Relaxed crystal structures

LaAg3Sb2 (P-6m2), relaxed in r2SCAN+rVV10:
{"group": "P-6m2", "cell": {"a": 4.631, "c": 7.678}, "sites": [["La", "1a", 0, 0, 0], ["Ag", "1b", 0, 0, 0.5], ["Ag", "2h", "1/3", "2/3", 0.3137], ["Sb", "2i", "2/3", "1/3", 0.2426]]}

LaAg3Sb2 (P-3m1), relaxed in r2SCAN+rVV10:
{"group": "P-3m1", "cell": {"a": 4.662, "c": 7.482}, "sites": [["La", "1a", 0, 0, 0], ["Ag", "1b", 0, 0, 0.5], ["Ag", "2d", "1/3", "2/3", 0.646], ["Sb", "2d", "1/3", "2/3", 0.2417]]}

LaAg3Sb2 (P4/nmm), relaxed in r2SCAN+rVV10:
{"group": "P4/nmm", "origin": 2, "cell": {"a": 4.384, "c": 14.565}, "sites": [["Sb", "2a", 0.75, 0.25, 0], ["La", "2c", 0.25, 0.25, 0.1783], ["Sb", "2c", 0.25, 0.25, 0.75], ["Ag", "4f", 0.75, 0.25, 0.3755], ["Ag", "2c", 0.25, 0.25, 0.5011]]}

LaAg3Sb2 (P4/nmm), relaxed in r2SCAN+rVV10:
{"group": "P4/nmm", "origin": 2, "cell": {"a": 4.373, "c": 87.598}, "sites": [["Ag", "2a", 0.75, 0.25, 0], ["Ag", "2b", 0.75, 0.25, 0.5], ["Ag", "4f", 0.75, 0.25, 0.1256], ["Ag", "4f", 0.75, 0.25, 0.2512], ["Ag", "4f", 0.75, 0.25, 0.3765], ["Ag", "4f", 0.75, 0.25, 0.4178], ["Ag", "4f", 0.75, 0.25, 0.4589], ["Ag", "2c", 0.25, 0.25, 0.3974], ["Ag", "2c", 0.25, 0.25, 0.6028], ["Ag", "2c", 0.25, 0.25, 0.4385], ["Ag", "2c", 0.25, 0.25, 0.5618], ["Ag", "2c", 0.25, 0.25, 0.4794], ["Ag", "2c", 0.25, 0.25, 0.5207], ["Sb", "2c", 0.25, 0.25, 0.0211], ["Sb", "2c", 0.25, 0.25, 0.1467], ["Sb", "2c", 0.25, 0.25, 0.2724], ["Sb", "2c", 0.25, 0.25, 0.8955], ["Sb", "2c", 0.25, 0.25, 0.7698], ["Sb", "2c", 0.25, 0.25, 0.6443], ["Sb", "4f", 0.75, 0.25, 0.0628], ["Sb", "4f", 0.75, 0.25, 0.1884], ["Sb", "4f", 0.75, 0.25, 0.314], ["La", "2c", 0.25, 0.25, 0.9671], ["La", "2c", 0.25, 0.25, 0.8415], ["La", "2c", 0.25, 0.25, 0.716], ["La", "2c", 0.25, 0.25, 0.0927], ["La", "2c", 0.25, 0.25, 0.2183], ["La", "2c", 0.25, 0.25, 0.3434]]}

LaAg3Sb2 (P2/c), relaxed in r2SCAN+rVV10:
{"group": "P2/c", "cell": {"a": 7.48, "b": 4.664, "c": 8.07, "beta": 90.05}, "sites": [["La", "2e", 0, 0.247, 0.25], ["Ag", "2f", 0.5, 0.2615, 0.25], ["Ag", "4g", 0.3534, 0.24, 0.5834], ["Sb", "4g", 0.242, 0.2563, 0.9168]]}

LaAg3Sb2 (Pmma), relaxed in r2SCAN+rVV10:
{"group": "Pmma", "cell": {"a": 4.373, "b": 4.402, "c": 29.035}, "sites": [["Ag", "2e", 0.25, 0, 0.0321], ["Ag", "2f", 0.25, 0.5, 0.9685], ["Sb", "2f", 0.25, 0.5, 0.0944], ["La", "2e", 0.25, 0, 0.8696], ["Sb", "2e", 0.25, 0, 0.2188], ["Sb", "2f", 0.25, 0.5, 0.7811], ["La", "2f", 0.25, 0.5, 0.3075], ["Sb", "2e", 0.25, 0, 0.6563], ["Ag", "2e", 0.25, 0, 0.4072], ["Ag", "2f", 0.25, 0.5, 0.5937], ["Ag", "2f", 0.25, 0.5, 0.4696], ["Ag", "2e", 0.25, 0, 0.5309]]}

LaAg3Sb2 (I4/mmm), relaxed in r2SCAN+rVV10:
{"group": "I4/mmm", "cell": {"a": 4.415, "c": 28.667}, "sites": [["Ag", "2a", 0, 0, 0], ["Ag", "2b", 0, 0, 0.5], ["Ag", "8g", 0, 0.5, 0.0619], ["Sb", "4e", 0, 0, 0.1248], ["La", "4e", 0, 0, 0.3389], ["Sb", "4d", 0, 0.5, 0.25]]}

LuAg3Sb2 (P-3m1), no spin, relaxed in r2SCAN+rVV10:
{"group": "P-3m1", "cell": {"a": 4.583, "c": 7.228}, "sites": [["Lu", "1a", 0, 0, 0], ["Ag", "1b", 0, 0, 0.5], ["Ag", "2d", "1/3", "2/3", 0.6353], ["Sb", "2d", "1/3", "2/3", 0.2181]]}

LuAg3Sb2 (P4/nmm), no spin, relaxed in r2SCAN+rVV10:
{"group": "P4/nmm", "origin": 2, "cell": {"a": 4.241, "c": 14.179}, "sites": [["Sb", "2a", 0.75, 0.25, 0], ["Lu", "2c", 0.25, 0.25, 0.1692], ["Sb", "2c", 0.25, 0.25, 0.7707], ["Ag", "4f", 0.75, 0.25, 0.3644], ["Ag", "2c", 0.25, 0.25, 0.5007]]}

LaAg3Sb2 (P4/nmm), relaxed in r2SCAN+rVV10:
{"group": "P4/nmm", "origin": 2, "cell": {"a": 4.382, "c": 29.101}, "sites": [["La", "2c", 0.25, 0.25, 0.0985], ["La", "2c", 0.25, 0.25, 0.7229], ["Ag", "2a", 0.75, 0.25, 0], ["Ag", "2b", 0.75, 0.25, 0.5], ["Ag", "2c", 0.25, 0.25, 0.438], ["Ag", "2c", 0.25, 0.25, 0.5609], ["Ag", "4f", 0.75, 0.25, 0.376], ["Sb", "2c", 0.25, 0.25, 0.3134], ["Sb", "2c", 0.25, 0.25, 0.9365], ["Sb", "4f", 0.75, 0.25, 0.1884]]}
